Relaxed structures from a DFT study of one Au atom on free-standing monolayer 1H-MoSe2 with a vacancy of one Mo and all its six Se neighbours

They can include metastable forms and reference structures, such as a clean host or a free molecule. Learned potentials proposed many of the starting structures, and made any amorphous part.

A slab (AuMo26Se48, net moment 1 μB), relaxed in r2SCAN+rVV10:
75
Lattice="14.8664 8.5831 0 -14.8664 8.5831 0 0 0 17" pbc="T T F"
Se -8.281 4.779 6.85
Se -0.017 7.626 6.85
Se -3.001 1.731 6.851
Se 2.991 1.747 6.858
Se -1.621 4.632 6.864
Se 1.578 4.64 6.854
Se -4.919 4.709 6.855
Se 4.889 4.707 6.859
Se 8.252 4.782 6.85
Se -6.638 7.626 6.856
Se -3.3 7.624 6.854
Se 3.27 7.618 6.857
Se 6.612 7.626 6.854
Se -10.065 7.659 6.859
Se 10.044 7.668 6.865
Se -8.351 10.484 6.856
Se -4.965 10.523 6.857
Se 4.942 10.516 6.856
Se 8.327 10.486 6.855
Se -1.634 10.576 6.859
Se 1.61 10.571 6.856
Se -3.231 13.477 6.854
Se 3.199 13.468 6.859
Se -0.019 13.699 6.858
Mo -1.383 2.72 8.5
Mo 1.345 2.745 8.5
Mo -4.834 2.789 8.5
Mo 4.805 2.783 8.5
Mo -6.604 5.696 8.5
Mo -3.286 5.682 8.5
Mo -0.02 5.681 8.5
Mo 3.248 5.674 8.5
Mo 6.577 5.7 8.5
Mo 9.935 5.757 8.5
Mo -11.824 8.416 8.5
Mo 11.818 8.418 8.5
Mo -8.33 8.58 8.5
Mo -4.967 8.591 8.5
Mo -1.649 8.618 8.5
Mo 1.619 8.618 8.5
Mo 4.941 8.587 8.5
Mo 8.301 8.585 8.5
Mo -6.655 11.453 8.5
Mo -3.292 11.514 8.5
Mo 3.269 11.505 8.5
Mo 6.63 11.452 8.5
Mo -0.009 11.61 8.5
Mo 4.901 14.335 8.5
Mo -1.706 14.625 8.5
Mo 1.664 14.612 8.499
Au 0.051 17.134 8.499
Se -3.001 1.731 10.148
Se 2.991 1.747 10.141
Se -1.621 4.631 10.135
Se 1.578 4.64 10.146
Se -4.919 4.709 10.145
Se 4.889 4.707 10.141
Se -8.281 4.779 10.15
Se -6.638 7.626 10.144
Se -3.3 7.624 10.146
Se 3.27 7.618 10.143
Se 6.612 7.626 10.146
Se -10.066 7.659 10.141
Se 10.044 7.669 10.135
Se -8.351 10.484 10.144
Se -4.965 10.523 10.143
Se 4.941 10.517 10.144
Se 8.327 10.486 10.145
Se -1.634 10.576 10.141
Se 1.61 10.571 10.144
Se -3.231 13.477 10.146
Se 3.199 13.468 10.14
Se -0.019 13.699 10.141
Se 8.252 4.782 10.15
Se -0.017 7.626 10.15

A slab (AuMo26Se48, net moment 1 μB), relaxed in r2SCAN+rVV10:
75
Lattice="14.8664 8.5831 0 -14.8664 8.5831 0 0 0 17" pbc="T T F"
Se 8.267 4.774 6.85
Se 0.003 7.62 6.85
Se -3.005 1.742 6.859
Se 2.987 1.725 6.852
Se -1.592 4.634 6.855
Se 1.607 4.626 6.865
Se -4.903 4.702 6.859
Se 4.905 4.703 6.855
Se -8.266 4.777 6.85
Se -6.626 7.621 6.854
Se -3.284 7.613 6.857
Se 3.286 7.619 6.854
Se 6.624 7.621 6.856
Se -10.058 7.663 6.865
Se 10.052 7.654 6.859
Se -8.341 10.481 6.855
Se -4.955 10.511 6.856
Se 4.95 10.517 6.857
Se 8.338 10.478 6.857
Se -1.624 10.565 6.856
Se 1.62 10.571 6.859
Se -3.213 13.462 6.86
Se 3.217 13.472 6.854
Se 0.005 13.694 6.859
Mo -1.359 2.74 8.501
Mo 1.369 2.715 8.5
Mo 4.82 2.784 8.5
Mo -6.591 5.694 8.5
Mo -3.262 5.669 8.5
Mo 0.006 5.675 8.5
Mo 3.272 5.676 8.5
Mo 6.59 5.69 8.5
Mo 9.951 5.746 8.5
Mo -9.949 5.752 8.5
Mo -11.832 8.413 8.5
Mo 11.81 8.411 8.501
Au 14.802 8.545 8.5
Mo -8.316 8.58 8.5
Mo -4.955 8.581 8.5
Mo -1.633 8.612 8.5
Mo 1.635 8.613 8.5
Mo 4.953 8.586 8.5
Mo 8.316 8.575 8.5
Mo -6.644 11.446 8.5
Mo 6.641 11.447 8.5
Mo 10.047 11.361 8.5
Mo -3.283 11.499 8.5
Mo 3.278 11.508 8.5
Mo -0.005 11.605 8.5
Mo -1.678 14.607 8.5
Mo 1.692 14.62 8.5
Se -3.005 1.742 10.142
Se 2.987 1.725 10.149
Se -1.592 4.635 10.146
Se 1.607 4.626 10.136
Se -4.903 4.702 10.141
Se 4.905 4.704 10.145
Se -6.626 7.621 10.146
Se -3.284 7.613 10.143
Se 3.286 7.619 10.146
Se 6.624 7.62 10.144
Se -10.058 7.663 10.136
Se 10.051 7.654 10.141
Se -8.341 10.481 10.145
Se -4.956 10.511 10.144
Se 4.95 10.517 10.143
Se 8.337 10.478 10.144
Se -1.624 10.565 10.144
Se 1.62 10.57 10.141
Se -3.213 13.462 10.141
Se 3.217 13.472 10.146
Se 0.005 13.693 10.142
Se -8.266 4.777 10.15
Se 8.267 4.774 10.15
Se 0.003 7.62 10.15

A slab (AuMo26Se48, net moment 3 μB), relaxed in r2SCAN+rVV10:
75
Lattice="14.8664 8.5831 0 -14.8664 8.5831 0 0 0 17" pbc="T T F"
Se -2.991 1.726 6.857
Se 2.989 1.726 6.857
Se -1.604 4.631 6.858
Se 1.602 4.631 6.859
Se -4.907 4.703 6.858
Se 4.906 4.703 6.858
Se -8.271 4.775 6.851
Se 8.269 4.775 6.851
Se -6.629 7.622 6.855
Se -3.287 7.616 6.855
Se -0.001 7.617 6.851
Se 3.285 7.615 6.855
Se 6.627 7.622 6.855
Se -10.055 7.656 6.858
Se 10.054 7.656 6.859
Se -8.341 10.481 6.858
Se -4.953 10.513 6.855
Se 4.951 10.513 6.855
Se 8.34 10.481 6.858
Se -1.62 10.566 6.858
Se 1.618 10.566 6.858
Se -3.21 13.463 6.858
Se 3.208 13.464 6.859
Se -0.001 13.714 6.856
Au -0.001 0.003 8.5
Mo -1.367 2.732 8.5
Mo 1.364 2.731 8.5
Mo -4.816 2.78 8.5
Mo 4.815 2.78 8.5
Mo -9.957 5.749 8.5
Mo -6.594 5.694 8.5
Mo -3.269 5.673 8.5
Mo -0.001 5.67 8.5
Mo 3.267 5.673 8.5
Mo 6.592 5.694 8.5
Mo 9.955 5.749 8.5
Mo -11.818 8.399 8.5
Mo 11.818 8.399 8.5
Mo -8.321 8.577 8.5
Mo -4.956 8.583 8.5
Mo -1.635 8.61 8.5
Mo 1.633 8.61 8.5
Mo 4.955 8.583 8.5
Mo 8.319 8.577 8.5
Mo -6.64 11.446 8.5
Mo 6.638 11.446 8.5
Mo -3.28 11.5 8.5
Mo 3.278 11.5 8.5
Mo -0.001 11.606 8.5
Mo -1.684 14.617 8.5
Mo 1.681 14.619 8.5
Se -2.991 1.726 10.143
Se 2.989 1.726 10.143
Se -1.604 4.631 10.142
Se 1.602 4.63 10.142
Se -4.907 4.703 10.142
Se 4.906 4.703 10.142
Se -8.271 4.775 10.149
Se 8.27 4.775 10.149
Se -6.629 7.622 10.145
Se -3.287 7.616 10.145
Se -0.001 7.616 10.149
Se 3.285 7.615 10.145
Se 6.627 7.622 10.145
Se -10.055 7.656 10.142
Se 10.054 7.656 10.142
Se -8.341 10.481 10.142
Se -4.953 10.513 10.145
Se 4.951 10.513 10.145
Se 8.34 10.482 10.142
Se -1.62 10.566 10.142
Se 1.618 10.566 10.142
Se -3.21 13.463 10.142
Se 3.208 13.464 10.141
Se -0.001 13.714 10.144

A slab (Mo26Se48, net moment 2 μB), relaxed in r2SCAN+rVV10:
74
Lattice="14.8664 8.5831 0 -14.8664 8.5831 0 0 0 17" pbc="T T F"
Se -1.614 4.729 6.815
Se 1.586 4.728 6.815
Se -8.24 4.757 6.847
Se 8.212 4.757 6.847
Se -9.977 7.611 6.807
Se -3.3 7.638 6.85
Se 9.949 7.611 6.807
Se -0.014 7.668 6.849
Se -3.304 13.429 6.816
Se 3.277 13.429 6.815
Se -2.993 1.727 6.921
Se 2.965 1.726 6.922
Se -4.906 4.703 6.862
Se 4.878 4.703 6.862
Se -6.62 7.62 6.851
Se 3.272 7.638 6.85
Se 6.592 7.62 6.851
Se -8.358 10.474 6.855
Se -4.978 10.509 6.851
Se 4.951 10.509 6.851
Se 8.33 10.474 6.854
Se -1.638 10.585 6.858
Se 1.61 10.585 6.858
Se -0.014 13.75 6.942
Mo 4.815 2.78 8.5
Mo -1.382 2.945 8.5
Mo 1.352 2.945 8.5
Mo -9.914 5.727 8.5
Mo -6.582 5.698 8.5
Mo -3.274 5.707 8.5
Mo -0.014 5.73 8.5
Mo 3.246 5.707 8.5
Mo 6.554 5.698 8.5
Mo 9.886 5.727 8.5
Mo -11.633 8.281 8.5
Mo 11.605 8.282 8.5
Mo -8.304 8.569 8.5
Mo -4.965 8.589 8.5
Mo -1.658 8.638 8.5
Mo 1.631 8.638 8.5
Mo 4.937 8.589 8.5
Mo 8.275 8.57 8.5
Mo -6.667 11.433 8.5
Mo 6.639 11.433 8.5
Mo 10.023 11.363 8.5
Mo -3.316 11.497 8.5
Mo 3.289 11.498 8.5
Mo -0.014 11.602 8.5
Mo -1.903 14.546 8.5
Mo 1.876 14.545 8.5
Se -2.993 1.728 10.078
Se 2.965 1.726 10.079
Se -4.906 4.703 10.139
Se 4.878 4.703 10.139
Se -6.62 7.62 10.15
Se -8.358 10.474 10.145
Se -4.978 10.509 10.149
Se 4.95 10.51 10.149
Se 8.33 10.474 10.146
Se -1.638 10.585 10.142
Se 1.611 10.585 10.142
Se -0.013 13.751 10.058
Se -1.614 4.728 10.185
Se 1.586 4.728 10.185
Se -8.24 4.757 10.154
Se 8.213 4.757 10.154
Se -9.977 7.611 10.193
Se -3.3 7.638 10.151
Se 3.272 7.638 10.151
Se 6.592 7.62 10.15
Se 9.949 7.611 10.193
Se -0.014 7.668 10.152
Se -3.304 13.429 10.184
Se 3.277 13.429 10.185
